Relaxed structures: R-3c InF3(10-11) on P43212 ZnP2(001)

4 cells of InF3(10-11) on 4 of ZnP2(001), with [1-210] along [100]; the film is strained by −0.9% and −2.3% in the plane and +2.2% along its normal. The learned potential PET-MAD placed the film on the substrate, for up to three pairs of terminations. DFT then relaxed up to 6 Å on each side of the interface, with the rest of the substrate held and the rest of the film rigid, and the same atoms of each slab alone.

The interface (120 F, 40 In, 64 P and 32 Zn atoms), relaxed in r2SCAN+rVV10:
256
Lattice="-10.0732 0 0 -5.0366 -10.0732 0 0 0 53.76" pbc="T T F"
P -11.48 -9.062 6.897
P -6.443 -9.062 6.897
P -11.48 -4.025 6.897
P -6.443 -4.025 6.897
Zn -8.041 -5.67 7.304
Zn -3.005 -5.67 7.304
Zn -8.041 -0.633 7.304
Zn -3.005 -0.633 7.304
P -12.478 -7.681 8.246
P -7.441 -7.681 8.246
P -7.441 -2.644 8.246
P -2.405 -2.644 8.246
P -15.076 -10.038 8.291
P -10.039 -10.038 8.291
P -10.039 -5.001 8.291
P -5.003 -5.001 8.291
P -14.139 -8.483 9.489
P -9.102 -8.483 9.489
P -9.102 -3.447 9.489
P -4.066 -3.447 9.489
Zn -10.771 -6.805 9.636
Zn -5.735 -6.805 9.636
Zn -10.771 -1.768 9.636
Zn -5.735 -1.768 9.636
Zn -13.366 -9.392 11.489
Zn -8.33 -9.392 11.489
Zn -8.33 -4.355 11.489
Zn -3.293 -4.355 11.489
P -11.679 -6.036 11.643
P -6.642 -6.036 11.643
P -6.642 -0.999 11.643
P -1.606 -0.999 11.643
P -10.115 -5.133 12.837
P -5.078 -5.133 12.837
P -10.115 -0.096 12.837
P -5.078 -0.096 12.837
P -12.55 -7.651 12.871
P -7.513 -7.651 12.871
P -7.513 -2.615 12.871
P -2.477 -2.615 12.871
P -10.986 -8.554 14.065
P -5.949 -8.554 14.065
P -10.986 -3.518 14.065
P -5.949 -3.518 14.065
Zn -9.298 -6.873 14.219
Zn -4.262 -6.873 14.219
Zn -9.298 -1.837 14.219
Zn -4.262 -1.837 14.219
Zn -11.91 -9.298 16.08
Zn -6.873 -9.298 16.08
Zn -11.91 -4.262 16.08
Zn -6.873 -4.262 16.08
P -8.554 -5.949 16.234
P -3.518 -5.949 16.234
P -8.554 -0.913 16.234
P -3.518 -0.913 16.234
P -12.688 -7.513 17.428
P -7.651 -7.513 17.428
P -7.651 -2.477 17.428
P -2.615 -2.477 17.428
P -10.169 -5.078 17.463
P -5.133 -5.078 17.463
P -5.133 -0.042 17.463
P -0.096 -0.042 17.463
P -11.069 -6.646 18.65
P -6.037 -6.635 18.668
P -6.06 -1.602 18.675
P -0.996 -1.614 18.676
Zn -9.386 -8.328 18.791
Zn -4.364 -8.339 18.824
Zn -9.378 -3.292 18.823
Zn -4.363 -3.273 18.808
Zn -11.831 -5.672 20.617
Zn -6.769 -5.697 20.687
Zn -6.87 -0.723 20.706
Zn -1.742 -0.717 20.716
P -8.409 -9.069 20.759
P -3.412 -3.95 20.833
P -13.599 -9.111 20.879
P -8.448 -3.983 20.866
P -10.027 -9.982 21.855
P -7.552 -7.462 22.029
P -12.638 -7.438 21.971
P -10.018 -4.964 21.96
P -4.952 -4.884 21.989
P -5.085 -9.992 22.131
P -7.641 -2.401 22.238
P -2.618 -2.369 22.203
Zn -10.786 -8.198 23.14
P -9.134 -6.551 23.199
P -4.076 -6.501 23.192
P -9.325 -1.588 23.349
P -4.233 -1.387 23.269
Zn -10.937 -3.334 23.414
Zn -5.724 -8.176 23.533
Zn -5.864 -3.31 23.517
F -6.369 -5.097 24.44
F -11.378 -9.322 24.614
F -11.274 -4.692 24.822
F -14.34 -8.888 25.067
F -6.844 -7.919 25.094
In -2.919 -5.786 25.355
In -7.852 -6.087 25.459
F -5.853 -2.822 25.486
In -5.412 -0.807 25.608
F -1.434 -1.921 25.781
In -9.697 -0.683 25.797
F -9.515 -7.252 26.036
F -7.581 -1.235 26.174
F -4.651 -6.511 26.255
F -8.42 -4.207 26.296
F -3.393 -3.996 26.269
F -12.005 -6.729 26.909
F -5.955 -9.579 26.966
F -3.982 -1.301 27.009
F -10.966 -9.581 27.13
F -7.072 -6.519 27.352
In -2.473 -2.614 27.521
F -9.598 -1.821 27.543
In -5.395 -7.73 27.728
In -7.765 -2.793 27.685
In -10.385 -7.744 27.82
F -13.711 -8.891 28.111
F -11.14 -4.008 28.069
F -6.081 -3.857 28.091
F -8.608 -8.785 28.209
F -9.559 -6.134 28.77
F -4.504 -6.234 28.892
F -7.053 -1.232 28.873
F -1.922 -1.194 28.9
F -3.596 -3.434 29.145
F -8.595 -3.559 29.422
F -6.131 -8.45 29.524
F -11.252 -8.37 29.573
In -12.855 -9.646 29.873
In -7.781 -9.64 29.889
In -10.314 -4.582 29.904
In -5.202 -4.557 29.862
F -12.004 -5.707 30.283
F -6.901 -5.689 30.322
F -9.481 -0.715 30.283
F -4.437 -0.698 30.28
F -13.635 -8.046 30.946
F -8.598 -8.046 30.946
F -11.117 -3.009 30.946
F -6.08 -3.009 30.946
F -9.451 -5.331 31.628
F -4.414 -5.331 31.628
F -6.933 -0.294 31.628
F -1.896 -0.294 31.628
In -12.812 -6.485 32.033
In -7.775 -6.485 32.033
In -10.294 -1.449 32.033
In -5.257 -1.449 32.033
F -11.136 -7.64 32.439
F -6.1 -7.64 32.439
F -8.618 -2.603 32.439
F -3.581 -2.603 32.439
F -14.506 -9.957 33.111
F -9.469 -9.957 33.111
F -11.988 -4.92 33.111
F -6.951 -4.92 33.111
F -13.658 -7.235 33.782
F -8.621 -7.235 33.782
F -11.14 -2.199 33.782
F -6.103 -2.199 33.782
In -10.294 -8.392 34.19
In -5.257 -8.392 34.19
In -7.775 -3.355 34.19
In -2.739 -3.355 34.19
F -11.969 -9.545 34.597
F -6.933 -9.545 34.597
F -9.451 -4.509 34.597
F -4.414 -4.509 34.597
F -11.117 -6.821 35.26
F -6.08 -6.821 35.26
F -8.598 -1.784 35.26
F -3.562 -1.784 35.26
F -14.488 -9.143 35.942
F -9.451 -9.143 35.942
F -11.969 -4.106 35.942
F -6.933 -4.106 35.942
In -10.294 -5.261 36.347
In -5.257 -5.261 36.347
In -7.775 -0.224 36.347
In -2.739 -0.224 36.347
F -8.618 -6.415 36.753
F -3.581 -6.415 36.753
F -6.1 -1.379 36.753
F -1.063 -1.379 36.753
F -11.988 -8.732 37.425
F -6.951 -8.732 37.425
F -9.469 -3.695 37.425
F -4.433 -3.695 37.425
F -11.14 -6.011 38.096
F -6.103 -6.011 38.096
F -8.621 -0.974 38.096
F -3.585 -0.974 38.096
In -12.812 -7.167 38.504
In -7.776 -7.167 38.504
In -10.294 -2.131 38.504
In -5.257 -2.131 38.504
F -9.451 -8.321 38.911
F -4.414 -8.321 38.911
F -6.933 -3.284 38.911
F -1.896 -3.284 38.911
F -8.598 -5.596 39.574
F -3.562 -5.596 39.574
F -6.08 -0.559 39.574
F -1.044 -0.559 39.574
F -11.969 -7.918 40.256
F -6.933 -7.918 40.256
F -9.451 -2.882 40.256
F -4.414 -2.882 40.256
In -5.293 -9.098 40.652
In -10.254 -9.032 40.661
In -2.775 -4.061 40.652
In -7.736 -3.995 40.661
F -11.137 -5.156 41.05
F -8.618 -0.12 41.05
F -6.228 -5.32 41.202
F -3.709 -0.283 41.202
F -4.449 -7.617 41.81
F -1.931 -2.581 41.81
F -9.516 -7.435 41.855
F -6.997 -2.399 41.855
F -6.226 -9.889 42.342
F -3.707 -4.853 42.342
F -11.173 -9.592 42.406
F -8.655 -4.556 42.406
In -10.273 -5.726 42.821
In -7.754 -0.69 42.821
In -5.3 -6.123 42.921
In -2.781 -1.086 42.921
F -11.958 -6.779 43.289
F -9.44 -1.742 43.289
F -6.902 -7.285 43.649
F -4.384 -2.248 43.649
F -8.659 -9.575 43.878
F -6.141 -4.538 43.878
F -13.442 -9.203 44.103
F -10.924 -4.166 44.103
F -4.27 -6.641 44.636
F -9.199 -6.074 44.568
F -1.752 -1.604 44.636
F -6.681 -1.038 44.568
In -8.443 -7.91 45.007
In -5.925 -2.873 45.007
In -12.541 -7.637 45.089
In -10.022 -2.6 45.089
F -10.545 -8.289 45.151
F -8.027 -3.253 45.151
F -7.668 -8.248 46.735
F -5.149 -3.212 46.735
F -12.337 -6.792 46.812
F -9.819 -1.755 46.812

The strained slab of R-3c InF3(10-11) alone (120 F and 40 In atoms), relaxed in r2SCAN+rVV10:
160
Lattice="-10.0732 0 0 -5.0366 -10.0732 0 0 0 38.4" pbc="T T F"
F -7.442 -6.59 7.663
F -4.976 -1.581 7.673
F -12.434 -5.317 8.037
F -9.879 -0.274 8.063
F -5.457 -5.135 9.196
F -2.94 -0.117 9.177
In -7.437 -5.812 9.418
In -4.921 -0.787 9.42
In -3.464 -5.749 9.539
In -0.942 -0.713 9.539
F -4.459 -7.472 10.025
F -9.223 -6.755 10.003
F -1.94 -2.437 10.023
F -6.711 -1.716 10.014
F -10.751 -9.139 10.207
F -8.24 -4.099 10.21
F -12.051 -6.582 10.858
F -9.537 -1.546 10.868
F -6.248 -9.365 10.994
F -3.723 -4.33 10.999
F -6.828 -6.509 11.283
F -4.309 -1.474 11.285
In -10.341 -7.576 11.524
In -7.827 -2.54 11.531
In -5.323 -7.769 11.902
In -2.8 -2.732 11.903
F -13.75 -8.947 12.197
F -8.734 -8.772 12.197
F -11.227 -3.907 12.197
F -6.215 -3.736 12.196
F -9.597 -6.104 12.784
F -7.078 -1.069 12.789
F -4.511 -6.141 12.883
F -1.991 -1.103 12.883
F -11.276 -8.373 13.227
F -8.757 -3.337 13.235
F -6.2 -8.398 13.652
F -3.68 -3.361 13.652
In -12.822 -9.57 13.925
In -7.877 -9.577 13.909
In -10.304 -4.535 13.926
In -5.358 -4.54 13.909
F -7.036 -5.67 14.318
F -4.519 -0.634 14.318
F -11.99 -5.686 14.353
F -9.471 -0.648 14.354
F -13.689 -7.997 14.988
F -8.653 -7.997 14.988
F -11.171 -2.96 14.988
F -6.134 -2.96 14.988
F -9.505 -5.282 15.669
F -4.468 -5.282 15.669
F -6.987 -0.246 15.669
F -1.95 -0.246 15.669
In -12.866 -6.436 16.074
In -7.83 -6.436 16.074
In -10.348 -1.4 16.074
In -5.311 -1.4 16.074
F -11.191 -7.591 16.48
F -6.154 -7.591 16.48
F -8.672 -2.555 16.48
F -3.636 -2.555 16.48
F -14.56 -9.908 17.152
F -9.524 -9.908 17.152
F -12.042 -4.871 17.152
F -7.005 -4.871 17.152
F -8.675 -7.186 17.823
F -3.639 -7.186 17.823
F -6.157 -2.15 17.823
F -1.121 -2.15 17.823
In -10.348 -8.343 18.231
In -5.311 -8.343 18.231
In -7.83 -3.307 18.231
In -2.793 -3.307 18.231
F -12.024 -9.497 18.638
F -6.987 -9.497 18.638
F -9.505 -4.46 18.638
F -4.469 -4.46 18.638
F -11.171 -6.772 19.302
F -6.134 -6.772 19.302
F -8.653 -1.735 19.302
F -3.616 -1.735 19.302
F -14.542 -9.094 19.983
F -9.505 -9.094 19.983
F -12.023 -4.058 19.983
F -6.987 -4.058 19.983
In -10.348 -5.212 20.388
In -5.311 -5.212 20.388
In -7.83 -0.175 20.388
In -2.793 -0.175 20.388
F -8.672 -6.367 20.794
F -3.636 -6.367 20.794
F -6.154 -1.33 20.794
F -1.117 -1.33 20.794
F -12.042 -8.683 21.466
F -7.005 -8.683 21.466
F -9.524 -3.646 21.466
F -4.487 -3.646 21.466
F -11.194 -5.962 22.137
F -6.157 -5.962 22.137
F -8.675 -0.925 22.137
F -3.639 -0.925 22.137
In -12.866 -7.118 22.545
In -7.83 -7.118 22.545
In -10.348 -2.082 22.545
In -5.311 -2.082 22.545
F -9.505 -8.272 22.952
F -4.469 -8.272 22.952
F -6.987 -3.235 22.952
F -1.95 -3.235 22.952
F -8.653 -5.547 23.616
F -3.616 -5.547 23.616
F -6.134 -0.51 23.616
F -1.098 -0.51 23.616
F -12.023 -7.87 24.297
F -6.987 -7.87 24.297
F -9.505 -2.833 24.297
F -4.468 -2.833 24.297
In -10.309 -8.983 24.702
In -5.348 -9.049 24.694
In -2.829 -4.013 24.694
In -7.79 -3.946 24.702
F -11.191 -5.107 25.092
F -8.673 -0.071 25.092
F -6.282 -5.271 25.243
F -3.764 -0.235 25.243
F -4.503 -7.569 25.852
F -9.57 -7.387 25.897
F -1.985 -2.532 25.852
F -7.051 -2.35 25.897
F -6.28 -9.841 26.384
F -11.227 -9.544 26.448
F -3.762 -4.804 26.384
F -8.709 -4.507 26.448
In -10.327 -5.678 26.863
In -7.808 -0.641 26.863
In -5.354 -6.074 26.963
In -2.835 -1.038 26.963
F -12.013 -6.73 27.33
F -9.494 -1.693 27.33
F -6.957 -7.236 27.69
F -4.438 -2.199 27.69
F -8.713 -9.526 27.92
F -6.195 -4.49 27.92
F -13.496 -9.154 28.145
F -10.978 -4.118 28.145
F -9.253 -6.025 28.61
F -6.735 -0.989 28.61
F -4.324 -6.592 28.678
F -1.806 -1.556 28.678
In -8.498 -7.861 29.049
In -5.979 -2.825 29.049
In -12.595 -7.588 29.131
In -10.076 -2.551 29.131
F -10.599 -8.24 29.192
F -8.081 -3.204 29.192
F -7.722 -8.2 30.776
F -5.203 -3.163 30.776
F -12.392 -6.743 30.854
F -9.873 -1.707 30.854

The interface (120 F, 40 In, 64 P and 32 Zn atoms), relaxed in r2SCAN+rVV10:
256
Lattice="-10.0732 0 0 -5.0366 -10.0732 0 0 0 56" pbc="T T F"
P -11.48 -9.062 7.419
P -6.443 -9.062 7.419
P -11.48 -4.025 7.419
P -6.443 -4.025 7.419
Zn -8.041 -5.67 7.826
Zn -3.005 -5.67 7.826
Zn -8.041 -0.633 7.826
Zn -3.005 -0.633 7.826
P -15.076 -10.038 8.813
P -10.039 -10.038 8.813
P -12.478 -7.681 8.768
P -7.441 -7.681 8.768
P -10.039 -5.001 8.813
P -5.003 -5.001 8.813
P -7.441 -2.644 8.768
P -2.405 -2.644 8.768
P -14.139 -8.483 10.011
P -9.102 -8.483 10.011
P -9.102 -3.447 10.011
P -4.066 -3.447 10.011
Zn -10.771 -6.805 10.158
Zn -5.735 -6.805 10.158
Zn -10.771 -1.768 10.158
Zn -5.735 -1.768 10.158
Zn -13.366 -9.392 12.011
Zn -8.33 -9.392 12.011
Zn -8.33 -4.355 12.011
Zn -3.293 -4.355 12.011
P -11.679 -6.036 12.165
P -6.642 -6.036 12.165
P -6.642 -0.999 12.165
P -1.606 -0.999 12.165
P -12.55 -7.651 13.393
P -7.513 -7.651 13.393
P -10.115 -5.133 13.359
P -5.078 -5.133 13.359
P -7.513 -2.615 13.393
P -2.477 -2.615 13.393
P -10.115 -0.096 13.359
P -5.078 -0.096 13.359
P -10.986 -8.554 14.587
P -5.949 -8.554 14.587
P -10.986 -3.518 14.587
P -5.949 -3.518 14.587
Zn -9.298 -6.873 14.741
Zn -4.262 -6.873 14.741
Zn -9.298 -1.837 14.741
Zn -4.262 -1.837 14.741
Zn -11.91 -9.298 16.602
Zn -6.873 -9.298 16.602
Zn -11.91 -4.262 16.602
Zn -6.873 -4.262 16.602
P -8.554 -5.949 16.756
P -3.518 -5.949 16.756
P -8.554 -0.913 16.756
P -3.518 -0.913 16.756
P -12.688 -7.513 17.95
P -7.651 -7.513 17.95
P -10.169 -5.078 17.985
P -5.133 -5.078 17.985
P -7.651 -2.477 17.95
P -2.615 -2.477 17.95
P -5.133 -0.042 17.985
P -0.096 -0.042 17.985
P -11.057 -6.657 19.174
P -6.028 -6.659 19.179
P -6.032 -1.611 19.178
P -0.994 -1.602 19.197
Zn -4.348 -8.338 19.341
Zn -9.388 -3.299 19.317
Zn -4.348 -3.297 19.332
Zn -9.363 -8.332 19.353
Zn -6.834 -0.658 21.141
Zn -11.819 -5.768 21.177
Zn -6.731 -5.792 21.229
Zn -1.689 -0.646 21.232
P -8.409 -4.068 21.286
P -3.406 -4.072 21.323
P -13.53 -9.052 21.375
P -8.421 -9.026 21.41
P -10.05 -9.983 22.477
P -4.915 -5.059 22.533
P -10.004 -4.944 22.455
P -2.523 -2.45 22.549
P -7.604 -2.396 22.518
P -15.032 -9.994 22.643
P -12.6 -7.458 22.605
P -7.492 -7.492 22.743
P -4.203 -1.604 23.574
P -9.226 -6.582 23.698
Zn -10.647 -3.031 23.703
Zn -5.809 -3.308 23.761
P -3.881 -6.402 23.929
P -8.965 -1.43 23.914
Zn -10.942 -8.389 24.048
Zn -5.463 -8.162 24.054
F -7.183 -3.708 25.258
F -12.366 -8.651 25.502
F -9.802 -9.004 25.588
In -8.473 -5.305 25.699
F -4.702 -3.856 25.687
F -10.229 -4.062 25.827
In -3.943 -0.908 25.93
F -5.011 -8.498 26.091
F -7.425 -9.505 26.179
F -2.007 -2.091 26.172
F -5.992 -1.514 26.288
F -9.31 -6.737 26.984
In -13.394 -8.274 27.181
In -5.943 -3.357 27.227
F -7.688 -4.551 27.471
In -10.937 -3.055 27.515
In -8.303 -8.39 27.687
F -6.738 -7.057 27.834
F -11.896 -7.004 27.848
F -3.986 -2.408 27.845
F -9.261 -1.939 27.801
F -4.451 -0.02 27.824
F -12.721 -9.824 28.35
F -5.075 -4.835 28.433
F -10.358 -4.742 28.505
F -7.263 -9.795 28.882
F -4.277 -7.551 28.88
F -6.678 -2.434 28.963
F -1.7 -2.457 29.259
F -9.304 -7.681 29.403
In -10.93 -6.419 29.614
In -5.833 -6.354 29.589
In -8.297 -1.312 29.58
In -3.421 -1.292 29.581
F -12.622 -5.294 30.053
F -7.544 -5.284 30.078
F -5.167 -0.366 30.128
F -9.962 -0.199 30.089
F -9.111 -2.95 30.566
F -11.772 -7.993 30.664
F -6.608 -7.91 30.698
F -4.134 -2.925 30.661
F -10.089 -5.644 31.375
F -5.053 -5.644 31.375
F -7.571 -0.608 31.375
F -2.535 -0.608 31.375
In -10.935 -9.524 31.783
In -5.899 -9.524 31.783
In -8.417 -4.487 31.783
In -3.38 -4.487 31.783
F -9.26 -8.371 32.19
F -4.223 -8.371 32.19
F -6.742 -3.334 32.19
F -1.705 -3.334 32.19
F -12.631 -6.059 32.853
F -7.594 -6.059 32.853
F -10.112 -1.022 32.853
F -5.076 -1.022 32.853
F -11.778 -8.773 33.535
F -6.742 -8.773 33.535
F -9.26 -3.736 33.535
F -4.223 -3.736 33.535
In -13.454 -7.619 33.94
In -8.417 -7.619 33.94
In -10.935 -2.582 33.94
In -5.899 -2.582 33.94
F -10.093 -6.464 34.346
F -5.056 -6.464 34.346
F -7.574 -1.428 34.346
F -2.538 -1.428 34.346
F -14.278 -9.184 35.017
F -9.242 -9.184 35.017
F -11.76 -4.148 35.017
F -6.723 -4.148 35.017
F -12.608 -6.869 35.689
F -7.571 -6.869 35.689
F -10.089 -1.832 35.689
F -5.053 -1.832 35.689
In -10.935 -5.712 36.097
In -5.899 -5.712 36.097
In -8.417 -0.676 36.097
In -3.38 -0.676 36.097
F -11.778 -9.595 36.504
F -6.742 -9.595 36.504
F -9.26 -4.559 36.504
F -4.223 -4.559 36.504
F -10.112 -7.284 37.167
F -5.076 -7.284 37.167
F -7.594 -2.247 37.167
F -2.558 -2.247 37.167
F -14.297 -9.998 37.849
F -9.26 -9.998 37.849
F -11.778 -4.961 37.849
F -6.742 -4.961 37.849
In -10.935 -8.844 38.254
In -5.899 -8.844 38.254
In -8.417 -3.807 38.254
In -3.381 -3.807 38.254
F -12.611 -7.689 38.66
F -7.574 -7.689 38.66
F -10.093 -2.652 38.66
F -5.056 -2.652 38.66
F -9.242 -5.373 39.331
F -4.205 -5.373 39.331
F -6.723 -0.336 39.331
F -1.687 -0.336 39.331
F -10.089 -8.094 40.002
F -5.053 -8.094 40.002
F -7.571 -3.057 40.002
F -2.535 -3.057 40.002
In -13.454 -6.937 40.411
In -8.417 -6.937 40.411
In -10.935 -1.9 40.411
In -5.899 -1.9 40.411
F -11.778 -5.784 40.818
F -6.742 -5.784 40.818
F -9.26 -0.747 40.818
F -4.223 -0.747 40.818
F -7.62 -8.504 41.519
F -5.102 -3.467 41.519
F -12.647 -8.474 41.553
F -10.129 -3.438 41.553
F -4.272 -6.236 42.147
F -1.754 -1.199 42.147
F -9.268 -6.21 42.155
F -6.749 -1.173 42.155
In -5.916 -5.055 42.569
In -10.92 -5.038 42.578
In -8.402 -0.002 42.578
In -3.398 -0.018 42.569
F -5.097 -9.057 43.049
F -2.579 -4.02 43.049
F -10.073 -8.949 43.091
F -7.555 -3.913 43.091
F -11.659 -6.587 43.742
F -6.754 -6.627 43.665
F -9.141 -1.55 43.742
F -4.235 -1.59 43.665
F -7.524 -9.469 44.332
F -5.006 -4.433 44.332
F -12.425 -9.537 44.358
F -9.906 -4.501 44.358
In -10.953 -8.178 44.836
In -5.964 -8.186 44.756
F -4.019 -7.353 44.802
In -8.435 -3.141 44.836
In -3.445 -3.149 44.756
F -1.501 -2.316 44.802
F -9.249 -7.864 45.717
F -6.73 -2.828 45.717
F -5.49 -9.78 46.036
F -2.972 -4.744 46.036
F -5.87 -6.976 46.446
F -3.352 -1.94 46.446
F -12.067 -7.643 46.511
F -9.549 -2.607 46.511
In -3.782 -6.544 46.699
In -1.264 -1.507 46.699
F -3.859 -6.417 48.613
F -1.341 -1.38 48.613

The strained slab of R-3c InF3(10-11) alone (120 F and 40 In atoms), relaxed in r2SCAN+rVV10:
160
Lattice="-10.0732 0 0 -5.0366 -10.0732 0 0 0 38.4" pbc="T T F"
F -10.383 -10.036 6.701
F -7.896 -5.264 6.746
In -10.432 -9.865 8.607
In -7.927 -4.887 8.624
F -8.355 -9.418 8.845
F -12.232 -8.804 8.826
F -5.862 -4.37 8.815
F -9.685 -3.759 8.805
F -8.792 -6.642 9.344
F -6.213 -1.587 9.285
F -5.012 -8.666 9.735
F -2.468 -3.556 9.661
F -10.19 -9.097 10.518
In -13.333 -8.273 10.49
F -7.673 -4.066 10.513
In -10.802 -3.219 10.464
In -5.736 -3.199 10.528
In -8.246 -8.25 10.557
F -11.87 -6.9 10.961
F -6.697 -6.944 10.968
F -9.337 -1.858 10.954
F -4.178 -1.92 10.977
F -12.611 -9.836 11.608
F -10.11 -4.8 11.582
F -4.956 -4.76 11.631
F -7.46 -9.805 11.656
F -4.129 -7.471 12.231
F -6.598 -2.353 12.25
F -1.61 -2.444 12.217
F -9.112 -7.389 12.271
In -10.842 -6.365 12.716
In -5.778 -6.337 12.726
In -8.324 -1.332 12.722
In -3.257 -1.313 12.73
F -12.494 -5.199 13.166
F -7.426 -5.172 13.172
F -9.976 -0.166 13.167
F -4.904 -0.142 13.176
F -11.629 -7.956 13.766
F -6.575 -7.931 13.79
F -9.115 -2.923 13.766
F -4.063 -2.899 13.793
F -9.99 -5.623 14.488
F -4.953 -5.623 14.488
F -7.471 -0.587 14.488
F -2.435 -0.587 14.488
In -10.836 -9.503 14.896
In -5.799 -9.503 14.896
In -8.317 -4.466 14.896
In -3.281 -4.466 14.896
F -14.197 -8.35 15.303
F -9.16 -8.35 15.303
F -11.678 -3.313 15.303
F -6.642 -3.313 15.303
F -12.531 -6.038 15.967
F -7.494 -6.038 15.967
F -10.013 -1.001 15.967
F -4.976 -1.001 15.967
F -11.678 -8.752 16.648
F -6.642 -8.752 16.648
F -9.16 -3.716 16.648
F -4.124 -3.716 16.648
In -13.354 -7.598 17.053
In -8.317 -7.598 17.053
In -10.836 -2.561 17.053
In -5.799 -2.561 17.053
F -9.993 -6.443 17.459
F -4.957 -6.443 17.459
F -7.475 -1.407 17.459
F -2.438 -1.407 17.459
F -14.178 -9.163 18.131
F -9.142 -9.163 18.131
F -11.66 -4.127 18.131
F -6.623 -4.127 18.131
F -12.508 -6.848 18.802
F -7.471 -6.848 18.802
F -9.99 -1.811 18.802
F -4.953 -1.811 18.802
In -10.836 -5.691 19.21
In -5.799 -5.691 19.21
In -8.317 -0.655 19.21
In -3.281 -0.655 19.21
F -11.678 -9.575 19.617
F -6.642 -9.575 19.617
F -9.16 -4.538 19.617
F -4.123 -4.538 19.617
F -10.013 -7.263 20.281
F -4.976 -7.263 20.281
F -7.494 -2.226 20.281
F -2.458 -2.226 20.281
F -14.197 -9.977 20.962
F -9.16 -9.977 20.962
F -11.678 -4.94 20.962
F -6.642 -4.94 20.962
In -10.836 -8.823 21.367
In -5.799 -8.823 21.367
In -8.317 -3.786 21.367
In -3.281 -3.786 21.367
F -12.511 -7.668 21.773
F -7.475 -7.668 21.773
F -9.993 -2.631 21.773
F -4.957 -2.631 21.773
F -9.142 -5.352 22.445
F -4.105 -5.352 22.445
F -6.623 -0.315 22.445
F -1.587 -0.315 22.445
F -9.99 -8.073 23.116
F -4.953 -8.073 23.116
F -7.471 -3.036 23.116
F -2.435 -3.036 23.116
In -13.354 -6.916 23.524
In -8.317 -6.916 23.524
In -10.836 -1.879 23.524
In -5.799 -1.879 23.524
F -11.678 -5.763 23.931
F -6.642 -5.763 23.931
F -9.16 -0.726 23.931
F -4.123 -0.726 23.931
F -7.52 -8.482 24.632
F -5.002 -3.446 24.632
F -12.547 -8.453 24.667
F -10.029 -3.417 24.667
F -9.168 -6.189 25.269
F -4.173 -6.215 25.26
F -6.65 -1.152 25.269
F -1.654 -1.178 25.26
In -13.339 -10.054 25.692
In -8.335 -10.07 25.682
In -10.821 -5.017 25.692
In -5.816 -5.034 25.682
F -4.997 -9.036 26.163
F -9.973 -8.928 26.205
F -2.479 -3.999 26.163
F -7.455 -3.892 26.205
F -6.654 -6.606 26.778
F -4.136 -1.569 26.778
F -11.56 -6.566 26.856
F -9.041 -1.529 26.856
F -7.425 -9.448 27.445
F -4.906 -4.412 27.445
F -12.325 -9.516 27.471
F -9.806 -4.48 27.471
In -10.854 -8.157 27.95
In -5.864 -8.165 27.869
F -3.919 -7.332 27.915
In -8.335 -3.12 27.95
In -3.345 -3.128 27.869
F -1.401 -2.295 27.915
F -9.149 -7.843 28.831
F -6.631 -2.806 28.831
F -5.391 -9.759 29.15
F -2.872 -4.723 29.15
F -11.968 -7.622 29.624
F -5.77 -6.955 29.559
F -9.449 -2.586 29.624
F -3.252 -1.919 29.559
In -3.682 -6.523 29.813
In -1.164 -1.486 29.813
F -3.759 -6.396 31.727
F -1.241 -1.359 31.727
